Relaxed crystal structures

TlZn3GaO6 (R3m), relaxed in r2SCAN:
{"group": "R3m", "cell": {"a": 3.333, "c": 41.589}, "sites": [["Tl", "3a", 0, 0, 0], ["Zn", "3a", 0, 0, 0.1365], ["Zn", "3a", 0, 0, 0.258], ["Zn", "3a", 0, 0, 0.742], ["Ga", "3a", 0, 0, 0.8638], ["O", "3a", 0, 0, 0.0891], ["O", "3a", 0, 0, 0.1969], ["O", "3a", 0, 0, 0.3047], ["O", "3a", 0, 0, 0.695], ["O", "3a", 0, 0, 0.8168], ["O", "3a", 0, 0, 0.9106]]}

Mg2HfO4 (P4122), relaxed in r2SCAN:
{"group": "P4_122", "cell": {"a": 6.15, "c": 8.647}, "sites": [["Mg", "4a", 0, 0.2308, 0], ["Hf", "4b", 0.5, 0.2284, 0], ["Mg", "4c", 0.2523, 0.2523, 0.375], ["O", "8d", 0.2524, 0.0118, -0.0082], ["O", "8d", 0.2539, 0.478, 0.9905]]}
